Relaxed surfaces of Nb3Ni3Ga2 (Cmcm)

Miller indices refer to the conventional cell with roughly a = 3.7 Å, b = 9.9 Å, c = 12.8 Å. A slab's termination, or an adsorbate's site, needn't be the most stable one. Unless it was free, the lattice is the bulk crystal's, which may come from another functional.

A (114) slab (20 Ga, 30 Nb and 30 Ni atoms), relaxed in r2SCAN with the first 26 atoms held:
80
Lattice="5.1845 0 0 -0.5012 18.9012 0 0 0 25.5585" pbc="T T F"
Ni -0.032 4.777 10.71
Nb 2.458 14.191 10.749
Ga 2.693 11.495 10.833
Ni 1.071 9.799 10.963
Ga 3.864 16.481 11.085
Ga 0.15 0.81 12.112
Ni 2.943 7.491 12.234
Nb 1.555 3.099 12.449
Ga 1.32 5.796 12.364
Ni 4.046 12.513 12.487
Nb 4.149 9.924 12.61
Nb 0.135 14.761 12.717
Nb 2.708 0.25 12.841
Ni 2.242 16.411 12.784
Ni 0.1 17.501 12.774
Nb 3.879 5.087 12.949
Ni 3.981 2.498 13.071
Nb 1.287 11.912 13.11
Ga 1.523 9.216 13.195
Ni -0.1 7.52 13.324
Ga 2.693 14.202 13.446
Ga 3.662 17.432 14.474
Ni 1.772 5.212 14.595
Ga 0.15 3.516 14.725
Nb 0.385 0.82 14.81
Ni 2.875 10.234 14.848
Ga 2.494 5.295 7.271
Ga 3.631 10.141 7.343
Ni 1.31 16.963 7.771
Nb 3.974 7.49 7.898
Ni 0.042 11.862 7.899
Ni 3.021 3.15 8.095
Ga 3.853 13.796 8.142
Nb 2.907 0.597 8.234
Ni 1.26 7.084 8.23
Nb 1.285 14.409 8.22
Ni -0.048 2.078 8.26
Nb 5.013 4.824 8.257
Ga -0.198 18.682 8.305
Nb 1.11 9.653 8.393
Ni 2.457 11.933 8.521
Nb 3.578 16.405 8.496
Ni 4.136 9.89 9.719
Ga 1.418 3.128 9.774
Nb 2.729 5.488 10.092
Ga 2.55 8.16 10.059
Ni -0.116 14.714 10.154
Ni 1.695 0.823 10.343
Nb 0.106 12.214 10.277
Nb 1.297 17.019 10.268
Ni 3.488 18.742 10.311
Nb 3.95 2.549 10.512
Nb -0.093 7.366 10.55
Nb 2.936 7.646 15.009
Nb 4.077 12.462 15.047
Ni 1.148 14.189 15.216
Ni 4.038 15.17 15.247
Nb 2.737 2.797 15.282
Nb 1.045 16.893 15.291
Ni 2.959 0.298 15.405
Ga 0.293 6.852 15.5
Nb 0.113 9.523 15.466
Ni 3.892 5.122 15.84
Ga 1.425 11.883 15.784
Ni 0.386 3.078 17.037
Nb 3.948 17.507 17.063
Nb 1.733 5.358 17.165
Nb 1.557 0.602 17.339
Ni 1.583 7.927 17.329
Nb 3.015 10.188 17.301
Ni 2.891 12.934 17.299
Nb -0.064 14.414 17.324
Ga 2.539 15.23 17.254
Ga 4.174 1.215 17.417
Ni -0.178 11.861 17.464
Ni 2.801 3.149 17.66
Nb 4.054 7.521 17.66
Ni 1.031 16.949 17.788
Ga 4.397 4.871 18.215
Ga 0.349 9.716 18.288

A (113) slab (20 Ga, 30 Nb and 30 Ni atoms), relaxed in r2SCAN with the first 30 atoms held:
80
Lattice="5.1845 0 0 3.5125 16.789 0 0 0 28.3273" pbc="T T F"
Ni 2.943 9 11.888
Nb 4.149 11.462 11.917
Nb 6.472 13.5 12.133
Ga 7.878 15.815 12.144
Ga 6.505 7.34 12.254
Ga 6.707 10.843 12.596
Ga 5.334 2.368 12.706
Nb 1.555 4.682 12.718
Nb 3.879 6.721 12.933
Ni 5.085 9.182 12.963
Ni 3.981 4.175 13.419
Nb 2.708 1.917 13.507
Ni 0.601 0.274 13.673
Ni 6.255 15.985 13.836
Nb 4.149 14.341 14.002
Ni 2.875 12.083 14.09
Ni 1.772 7.076 14.546
Nb 2.978 9.538 14.575
Nb 5.301 11.576 14.791
Ga 6.707 13.89 14.802
Ga 5.334 5.415 14.913
Ga 5.536 8.918 15.254
Ga 4.163 0.444 15.365
Nb 5.569 2.758 15.376
Nb 2.708 4.796 15.591
Ni 3.914 7.258 15.621
Ni 2.81 2.25 16.077
Nb 5.05 16.781 16.165
Ni 8.127 15.138 16.331
Ni 5.085 14.06 16.494
Ga 2.432 5.765 7.25
Nb 4.086 7.813 8.013
Nb 4.989 5.241 8.186
Ni 2.931 3.775 8.415
Ni 6.453 7.497 8.403
Ni 5.396 15.74 8.717
Nb 2.925 1.363 8.901
Ni 5.132 2.845 8.887
Ga 0.315 0.612 8.994
Ga 2.396 9.365 9.4
Ni 4.212 10.842 9.367
Ga 2.741 12.68 9.577
Nb 5.323 13.37 9.57
Nb 7.617 15.264 9.61
Ga 1.44 4.247 10.116
Nb 2.828 6.632 10.163
Ni 6.367 11.136 10.335
Ni 5.319 6.212 10.442
Nb 5.097 8.768 10.428
Nb 3.973 3.884 10.92
Ni 4.09 1.146 11.024
Ni 1.727 2.035 10.961
Nb 5.31 16.201 11.276
Ni 3.89 13.894 11.495
Ni 6.85 10.179 16.716
Nb 2.861 12.395 16.659
Ni 5.846 5.122 17.188
Nb 1.746 7.599 17.263
Nb 4.101 9.506 17.464
Ga 5.39 11.903 17.46
Ga 4.182 3.519 17.61
Ga 4.278 6.844 17.849
Nb 4.312 0.856 18.058
Ga 6.561 15.263 18.149
Nb 1.577 2.785 18.193
Ni 2.697 5.206 18.517
Nb 3.955 14.618 18.591
Ni 1.554 0.111 18.86
Ni 6.867 13.074 18.876
Ni 3.822 12.102 19.143
Nb 7.007 10.413 19.173
Ni 5.565 8.18 19.518
Nb 5.685 5.626 19.71
Nb 2.868 7.88 19.894
Ni 4.244 3.423 19.961
Ga 4.368 10.107 20.24
Ga 2.915 1.406 20.372
Nb 0.317 1.367 20.49
Ni 1.633 3.557 20.5
Ga 3.164 5.391 20.899

A (001) slab (4 Ga, 6 Nb and 6 Ni atoms), relaxed in r2SCAN:
16
Lattice="3.4843 0 0 1.7422 4.8831 0 0 0 27.6016" pbc="T T F"
Ni 3.484 0.863 7.68
Ga 1.742 2.428 8.215
Nb 3.484 4.507 8.912
Nb 3.484 1.504 10.368
Ni 1.742 3.626 10.413
Nb 3.484 4.403 12.182
Ga 1.742 2.24 12.32
Ni 3.484 1.129 13.403
Ni 1.742 3.755 14.199
Ga 3.484 2.643 15.281
Nb 1.742 0.481 15.42
Ni 3.484 1.257 17.189
Nb 1.742 3.379 17.234
Nb 1.742 0.376 18.689
Ga 3.484 2.455 19.387
Ni 1.742 4.02 19.921
